Relaxed crystal structures

Li3ScNi2 (P6/mmm), relaxed in r2SCAN:
{"group": "P6/mmm", "cell": {"a": 4.723, "c": 4.381}, "sites": [["Li", "3f", 0.5, 0, 0], ["Sc", "1b", 0, 0, 0.5], ["Ni", "2d", "1/3", "2/3", 0.5]]}

Li3ScNi2 (P4/mmm), relaxed in r2SCAN:
{"group": "P4/mmm", "cell": {"a": 3.085, "c": 9.697}, "sites": [["Sc", "1a", 0, 0, 0], ["Ni", "2h", 0.5, 0.5, 0.154], ["Li", "2g", 0, 0, 0.2997], ["Li", "1d", 0.5, 0.5, 0.5]]}

Li3ScNi2 (Fd-3m), relaxed in r2SCAN:
{"group": "Fd-3m", "origin": 2, "cell": {"a": 11.676}, "sites": [["Sc", "16d", 0.5, 0.5, 0.5], ["Ni", "32e", 0.2961, 0.2961, 0.2961], ["Li", "48f", 0.3123, 0.125, 0.125]]}

Li3ScNi2 (P3), relaxed in r2SCAN:
{"group": "P3", "cell": {"a": 4.893, "c": 17.928}, "sites": [["Ni", "3d", 0.5006, 0.0018, 0], ["Sc", "1a", 0, 0, 0.0865], ["Ni", "1b", "1/3", "2/3", 0.1083], ["Sc", "1c", "2/3", "1/3", 0.1359], ["Ni", "3d", 0.1651, 0.3325, 0.218], ["Sc", "1c", "2/3", "1/3", 0.301], ["Ni", "1a", 0, 0, 0.329], ["Li", "1b", "1/3", "2/3", 0.3357], ["Li", "3d", 0.3228, 0.007, 0.4551], ["Li", "3d", 0.6651, 0.0008, 0.6009], ["Li", "3d", 0.324, -0.0018, 0.7448], ["Li", "1b", "1/3", "2/3", 0.8785], ["Li", "1c", "2/3", "1/3", 0.8762], ["Sc", "1a", 0, 0, 0.9269]]}

Li3ScNi2 (Pm), relaxed in r2SCAN:
{"group": "Pm", "cell": {"a": 4.982, "b": 4.862, "c": 15.51, "beta": 93.33}, "sites": [["Li", "1a", 0, 0, 0], ["Li", "1a", 0.0021, 0, 0.808], ["Li", "1a", 0.0625, 0, 0.6171], ["Li", "1a", 0.4948, 0, 0.9057], ["Li", "1a", 0.5341, 0, 0.7043], ["Li", "1b", 0.1145, 0.5, 0.5286], ["Li", "1b", 0.2453, 0.5, 0.925], ["Li", "1b", 0.2708, 0.5, 0.7457], ["Li", "1b", 0.7387, 0.5, 0.8885], ["Li", "1b", 0.7711, 0.5, 0.6772], ["Li", "2c", 0.5915, 0.2506, 0.506], ["Sc", "1a", 0.0727, 0, 0.4119], ["Sc", "1a", 0.5553, 0, 0.3109], ["Sc", "1b", 0.0118, 0.5, 0.0981], ["Sc", "1b", 0.5336, 0.5, 0.2058], ["Ni", "1a", 0.2795, 0, 0.1528], ["Ni", "1a", 0.7762, 0, 0.1537], ["Ni", "1b", 0.3226, 0.5, 0.3725], ["Ni", "1b", 0.811, 0.5, 0.3732], ["Ni", "2c", 0.0472, 0.2515, 0.2623], ["Ni", "2c", 0.5108, 0.2571, 0.0485]]}

Li3ScNi2 (P3), relaxed in r2SCAN:
{"group": "P3", "cell": {"a": 4.954, "c": 21.98}, "sites": [["Ni", "3d", 0.5003, 0.0013, 0], ["Sc", "1a", 0, 0, 0.0708], ["Ni", "1b", "1/3", "2/3", 0.0874], ["Sc", "1c", "2/3", "1/3", 0.1082], ["Ni", "3d", 0.1689, 0.3379, 0.1761], ["Sc", "1c", "2/3", "1/3", 0.241], ["Li", "1a", 0, 0, 0.2627], ["Sc", "1b", "1/3", "2/3", 0.2979], ["Ni", "3d", 0.8308, 0.6615, 0.3474], ["Li", "1b", "1/3", "2/3", 0.4256], ["Li", "1c", "2/3", "1/3", 0.4443], ["Li", "1a", 0, 0, 0.4431], ["Li", "3d", 0.3329, -0.0046, 0.5593], ["Li", "3d", 0.6666, 0.0009, 0.6759], ["Li", "3d", 0.3243, -0.0011, 0.7929], ["Li", "1b", "1/3", "2/3", 0.9016], ["Li", "1c", "2/3", "1/3", 0.9003], ["Sc", "1a", 0, 0, 0.941]]}

Li3ScNi2 (P3), relaxed in r2SCAN:
{"group": "P3", "cell": {"a": 4.919, "c": 54.139}, "sites": [["Ni", "3d", 0.5014, 0.0023, 0], ["Sc", "1a", 0, 0, 0.0287], ["Ni", "1b", "1/3", "2/3", 0.0357], ["Sc", "1c", "2/3", "1/3", 0.0448], ["Ni", "3d", 0.1672, 0.3343, 0.0721], ["Sc", "1c", "2/3", "1/3", 0.0995], ["Ni", "1a", 0, 0, 0.1082], ["Sc", "1b", "1/3", "2/3", 0.117], ["Ni", "3d", 0.8331, 0.6662, 0.1443], ["Sc", "1b", "1/3", "2/3", 0.1717], ["Ni", "1c", "2/3", "1/3", 0.1804], ["Sc", "1a", 0, 0, 0.1891], ["Ni", "3d", 0.5001, 0.0003, 0.2165], ["Sc", "1a", 0, 0, 0.2438], ["Ni", "1b", "1/3", "2/3", 0.2526], ["Sc", "1c", "2/3", "1/3", 0.2613], ["Ni", "3d", 0.1667, 0.3332, 0.2887], ["Sc", "1c", "2/3", "1/3", 0.316], ["Ni", "1a", 0, 0, 0.3248], ["Sc", "1b", "1/3", "2/3", 0.3334], ["Ni", "3d", 0.8313, 0.6649, 0.3607], ["Sc", "1b", "1/3", "2/3", 0.3879], ["Ni", "1c", "2/3", "1/3", 0.3972], ["Li", "1a", 0, 0, 0.3994], ["Li", "3d", 0.3517, 0.0111, 0.4389], ["Li", "3d", 0.6669, -0.0016, 0.4871], ["Li", "1a", 0, 0, 0.5349], ["Li", "1b", "1/3", "2/3", 0.5348], ["Li", "1c", "2/3", "1/3", 0.5345], ["Li", "3d", 0.3337, 0.0004, 0.5823], ["Li", "3d", 0.6666, -0.0005, 0.6299], ["Li", "1a", 0, 0, 0.6777], ["Li", "1b", "1/3", "2/3", 0.6777], ["Li", "1c", "2/3", "1/3", 0.6774], ["Li", "3d", 0.3337, 0.0005, 0.7252], ["Li", "3d", 0.6667, -0.0008, 0.7728], ["Li", "1a", 0, 0, 0.8206], ["Li", "1b", "1/3", "2/3", 0.8206], ["Li", "1c", "2/3", "1/3", 0.8201], ["Li", "3d", 0.3348, 0.0013, 0.868], ["Li", "3d", 0.6738, -0.0022, 0.9157], ["Li", "1b", "1/3", "2/3", 0.9601], ["Li", "1c", "2/3", "1/3", 0.9592], ["Sc", "1a", 0, 0, 0.9759]]}

Li3ScNi2 (Cm), relaxed in r2SCAN:
{"group": "Cm", "cell": {"a": 8.404, "b": 4.84, "c": 59.765, "beta": 91.39}, "sites": [["Li", "2a", 0, 0, 0], ["Li", "2a", 0.0009, 0, 0.0508], ["Li", "2a", 0.007, 0, 0.1028], ["Li", "2a", 0.013, 0, 0.1546], ["Li", "2a", 0.02, 0, 0.2061], ["Li", "2a", 0.0278, 0, 0.2573], ["Li", "2a", 0.0357, 0, 0.3085], ["Li", "2a", 0.0433, 0, 0.3598], ["Li", "2a", 0.0507, 0, 0.4111], ["Li", "2a", 0.058, 0, 0.4624], ["Li", "2a", 0.0651, 0, 0.513], ["Li", "2a", 0.0716, 0, 0.5602], ["Li", "2a", 0.3362, 0, 0.0699], ["Li", "2a", 0.3368, 0, 0.0165], ["Li", "2a", 0.3425, 0, 0.1218], ["Li", "2a", 0.3487, 0, 0.1729], ["Li", "2a", 0.3559, 0, 0.2238], ["Li", "2a", 0.3638, 0, 0.2747], ["Li", "2a", 0.3716, 0, 0.3254], ["Li", "2a", 0.379, 0, 0.376], ["Li", "2a", 0.3862, 0, 0.4264], ["Li", "2a", 0.3932, 0, 0.4763], ["Li", "2a", 0.4, 0, 0.5252], ["Li", "2a", 0.4567, 0, 0.9662], ["Li", "2a", 0.665, 0, 0.0416], ["Li", "2a", 0.6722, 0, 0.0899], ["Li", "2a", 0.678, 0, 0.1395], ["Li", "2a", 0.6843, 0, 0.1898], ["Li", "2a", 0.6883, 0, 0.9958], ["Li", "2a", 0.6918, 0, 0.2404], ["Li", "2a", 0.6997, 0, 0.2912], ["Li", "2a", 0.7074, 0, 0.3421], ["Li", "2a", 0.7148, 0, 0.3931], ["Li", "2a", 0.7221, 0, 0.4446], ["Li", "2a", 0.7294, 0, 0.4968], ["Li", "2a", 0.7371, 0, 0.5523], ["Sc", "2a", 0.0959, 0, 0.7047], ["Sc", "2a", 0.1044, 0, 0.7544], ["Sc", "2a", 0.1291, 0, 0.9032], ["Sc", "2a", 0.1354, 0, 0.953], ["Sc", "2a", 0.4077, 0, 0.5768], ["Sc", "2a", 0.4158, 0, 0.6238], ["Sc", "2a", 0.4403, 0, 0.7708], ["Sc", "2a", 0.4489, 0, 0.8205], ["Sc", "2a", 0.7515, 0, 0.6387], ["Sc", "2a", 0.76, 0, 0.6883], ["Sc", "2a", 0.7848, 0, 0.837], ["Sc", "2a", 0.7933, 0, 0.8868], ["Ni", "2a", 0.0835, 0, 0.6298], ["Ni", "2a", 0.1168, 0, 0.8288], ["Ni", "2a", 0.2552, 0, 0.6634], ["Ni", "2a", 0.2892, 0, 0.8618], ["Ni", "2a", 0.428, 0, 0.6965], ["Ni", "2a", 0.4616, 0, 0.8949], ["Ni", "2a", 0.6003, 0, 0.7296], ["Ni", "2a", 0.6327, 0, 0.9281], ["Ni", "2a", 0.7725, 0, 0.7627], ["Ni", "2a", 0.8124, 0, 0.9602], ["Ni", "2a", 0.9093, 0, 0.5972], ["Ni", "2a", 0.9445, 0, 0.7957], ["Ni", "4b", 0.0061, 0.2491, 0.6634], ["Ni", "4b", 0.0391, 0.25, 0.8619], ["Ni", "4b", 0.1623, 0.253, 0.5972], ["Ni", "4b", 0.1946, 0.2502, 0.7957], ["Ni", "4b", 0.3501, 0.2502, 0.7296], ["Ni", "4b", 0.3828, 0.2492, 0.9277]]}

Li3ScNi2 (Pm), relaxed in r2SCAN:
{"group": "Pm", "cell": {"a": 4.842, "b": 4.864, "c": 55.911, "beta": 89.51}, "sites": [["Sc", "1a", 0, 0, 0.003], ["Ni", "2c", 0.5156, 0.2565, 0.0146], ["Sc", "1b", 0.0141, 0.5, 0.0326], ["Ni", "1a", 0.2634, 0, 0.0452], ["Ni", "1a", 0.7593, 0, 0.0456], ["Sc", "1b", 0.5112, 0.5, 0.0618], ["Ni", "2c", 0.0099, 0.2488, 0.0764], ["Sc", "1a", 0.5075, 0, 0.0919], ["Ni", "1b", 0.2563, 0.5, 0.107], ["Ni", "1b", 0.7563, 0.5, 0.107], ["Sc", "1a", 0.0046, 0, 0.1224], ["Ni", "2c", 0.5033, 0.2496, 0.1376], ["Sc", "1b", 0.0018, 0.5, 0.1528], ["Ni", "1a", 0.2498, 0, 0.1682], ["Ni", "1a", 0.7502, 0, 0.1682], ["Sc", "1b", 0.4987, 0.5, 0.1834], ["Ni", "2c", -0.0029, 0.2501, 0.1987], ["Sc", "1a", 0.4955, 0, 0.2139], ["Ni", "1b", 0.2441, 0.5, 0.2292], ["Ni", "1b", 0.7439, 0.5, 0.2292], ["Sc", "1a", -0.0075, 0, 0.2446], ["Ni", "2c", 0.4909, 0.2499, 0.2598], ["Sc", "1b", -0.0107, 0.5, 0.275], ["Ni", "1a", 0.2375, 0, 0.2904], ["Ni", "1a", 0.7388, 0, 0.2903], ["Sc", "1b", 0.4863, 0.5, 0.3056], ["Ni", "2c", -0.0153, 0.2505, 0.321], ["Sc", "1a", 0.4844, 0, 0.336], ["Ni", "1b", 0.2338, 0.5, 0.3513], ["Ni", "1b", 0.7302, 0.5, 0.3515], ["Sc", "1a", -0.018, 0, 0.3667], ["Ni", "2c", 0.4782, 0.2441, 0.381], ["Li", "1b", -0.0174, 0.5, 0.3944], ["Li", "1a", 0.2167, 0, 0.4189], ["Li", "1a", 0.7254, 0, 0.4161], ["Li", "1b", 0.4838, 0.5, 0.4217], ["Li", "1b", 0.9847, 0.5, 0.454], ["Li", "1a", 0.512, 0, 0.4624], ["Li", "1a", 1.0043, 0, 0.4898], ["Li", "1b", 0.4843, 0.5, 0.4896], ["Li", "1b", 0.9825, 0.5, 0.5213], ["Li", "1a", 0.4978, 0, 0.5221], ["Li", "1a", 0.993, 0, 0.5538], ["Li", "1b", 0.4808, 0.5, 0.5537], ["Li", "1b", 0.9783, 0.5, 0.5855], ["Li", "1a", 0.4891, 0, 0.5857], ["Li", "1a", 0.9853, 0, 0.6178], ["Li", "1b", 0.4754, 0.5, 0.6176], ["Li", "1b", 0.972, 0.5, 0.6497], ["Li", "1a", 0.4819, 0, 0.6497], ["Li", "1a", 0.9787, 0, 0.6817], ["Li", "1b", 0.4684, 0.5, 0.6816], ["Li", "1b", 0.9644, 0.5, 0.7138], ["Li", "1a", 0.4758, 0, 0.7137], ["Li", "1a", 0.9731, 0, 0.7457], ["Li", "1b", 0.4601, 0.5, 0.7457], ["Li", "1b", 0.9554, 0.5, 0.7777], ["Li", "1a", 0.4712, 0, 0.7776], ["Li", "1a", 0.9703, 0, 0.8098], ["Li", "1b", 0.4507, 0.5, 0.8097], ["Li", "1b", 0.9454, 0.5, 0.8417], ["Li", "1a", 0.471, 0, 0.8414], ["Li", "1a", 0.9735, 0, 0.8739], ["Li", "1b", 0.4383, 0.5, 0.8733], ["Li", "1b", 0.9256, 0.5, 0.9057], ["Li", "1a", 0.4761, 0, 0.9051], ["Li", "1a", 0.9835, 0, 0.9402], ["Li", "1b", 0.4096, 0.5, 0.9332], ["Li", "1a", 0.4929, 0, 0.9698], ["Li", "1b", 0.2792, 0.5, 0.9812], ["Li", "1b", 0.7869, 0.5, 0.9736]]}

Li3ScNi2 (P3m1), relaxed in r2SCAN:
{"group": "P3m1", "cell": {"a": 4.842, "c": 60.01}, "sites": [["Ni", "3d", 0.5031, 0.4969, 0], ["Sc", "1a", 0, 0, 0.0223], ["Ni", "1b", "1/3", "2/3", 0.0318], ["Sc", "1c", "2/3", "1/3", 0.0404], ["Ni", "3d", 0.1668, 0.8332, 0.0647], ["Sc", "1c", "2/3", "1/3", 0.0895], ["Ni", "1a", 0, 0, 0.0976], ["Sc", "1b", "1/3", "2/3", 0.1059], ["Ni", "3d", 0.8334, 0.1666, 0.1306], ["Sc", "1b", "1/3", "2/3", 0.1553], ["Ni", "1c", "2/3", "1/3", 0.1635], ["Sc", "1a", 0, 0, 0.1718], ["Ni", "3d", 0.5001, 0.4999, 0.1965], ["Sc", "1a", 0, 0, 0.2211], ["Ni", "1b", "1/3", "2/3", 0.2294], ["Sc", "1c", "2/3", "1/3", 0.2377], ["Ni", "3d", 0.1665, 0.8335, 0.2624], ["Sc", "1c", "2/3", "1/3", 0.2872], ["Ni", "1a", 0, 0, 0.2954], ["Sc", "1b", "1/3", "2/3", 0.3026], ["Ni", "3d", 0.834, 0.166, 0.3287], ["Sc", "1b", "1/3", "2/3", 0.3509], ["Ni", "1c", "2/3", "1/3", 0.3617], ["Sc", "1a", 0, 0, 0.3696], ["Li", "1c", "2/3", "1/3", 0.4009], ["Li", "1b", "1/3", "2/3", 0.4023], ["Li", "1a", 0, 0, 0.4273], ["Li", "1c", "2/3", "1/3", 0.4476], ["Li", "1b", "1/3", "2/3", 0.4569], ["Li", "1a", 0, 0, 0.478], ["Li", "1c", "2/3", "1/3", 0.4956], ["Li", "1b", "1/3", "2/3", 0.5095], ["Li", "1a", 0, 0, 0.5288], ["Li", "1c", "2/3", "1/3", 0.5453], ["Li", "1b", "1/3", "2/3", 0.5612], ["Li", "1a", 0, 0, 0.5794], ["Li", "1c", "2/3", "1/3", 0.5957], ["Li", "1b", "1/3", "2/3", 0.6125], ["Li", "1a", 0, 0, 0.63], ["Li", "1c", "2/3", "1/3", 0.6463], ["Li", "1b", "1/3", "2/3", 0.6635], ["Li", "1a", 0, 0, 0.6805], ["Li", "1c", "2/3", "1/3", 0.697], ["Li", "1b", "1/3", "2/3", 0.7144], ["Li", "1a", 0, 0, 0.731], ["Li", "1c", "2/3", "1/3", 0.7479], ["Li", "1b", "1/3", "2/3", 0.7652], ["Li", "1a", 0, 0, 0.7813], ["Li", "1c", "2/3", "1/3", 0.7988], ["Li", "1b", "1/3", "2/3", 0.8162], ["Li", "1a", 0, 0, 0.8317], ["Li", "1c", "2/3", "1/3", 0.8503], ["Li", "1b", "1/3", "2/3", 0.8667], ["Li", "1a", 0, 0, 0.8816], ["Li", "1c", "2/3", "1/3", 0.9024], ["Li", "1b", "1/3", "2/3", 0.9161], ["Li", "1a", 0, 0, 0.9307], ["Li", "1c", "2/3", "1/3", 0.9592], ["Li", "1b", "1/3", "2/3", 0.9647], ["Li", "1a", 0, 0, 0.9774]]}

Li3ScNi2 (P-1), relaxed in r2SCAN:
{"group": "P-1", "cell": {"a": 4.863, "b": 4.874, "c": 39.538, "alpha": 87.35, "beta": 88.76, "gamma": 60.18}, "sites": [["Li", "2i", 0.0023, 0.0098, 0.4622], ["Li", "2i", 0.0015, 0.0882, 0.2389], ["Li", "2i", 0.0057, 0.0307, 0.3864], ["Li", "2i", 0.0043, 0.0579, 0.312], ["Li", "2i", 0.3268, 0.2854, 0.6704], ["Li", "2i", 0.3283, 0.309, 0.5918], ["Li", "2i", 0.3317, 0.2499, 0.7511], ["Li", "2i", 0.3325, 0.3297, 0.514], ["Li", "2i", 0.3368, 0.3503, 0.4371], ["Li", "2i", 0.3394, 0.3725, 0.3598], ["Li", "2i", 0.3377, 0.4005, 0.2829], ["Li", "2i", 0.3565, 0.3869, 0.2081], ["Sc", "2i", 0.1257, 0.6328, 0.8388], ["Sc", "2i", 0.2409, 0.7301, 0.0286], ["Sc", "2i", 0.4338, 0.9545, 0.9405], ["Sc", "2i", 0.4527, 0.968, 0.8679], ["Ni", "2i", 0.0559, 0.5268, 0.0952], ["Ni", "2i", 0.0586, 0.0256, 0.0954], ["Ni", "2i", 0.1125, 0.6282, 0.9546], ["Ni", "2i", 0.1461, 0.119, 0.8103], ["Ni", "2i", 0.2217, 0.6783, 0.1452], ["Ni", "2i", 0.2567, 0.2439, -0.0001], ["Ni", "2i", 0.3722, 0.8806, 0.1896], ["Ni", "2i", 0.4432, 0.4708, 0.9046]]}
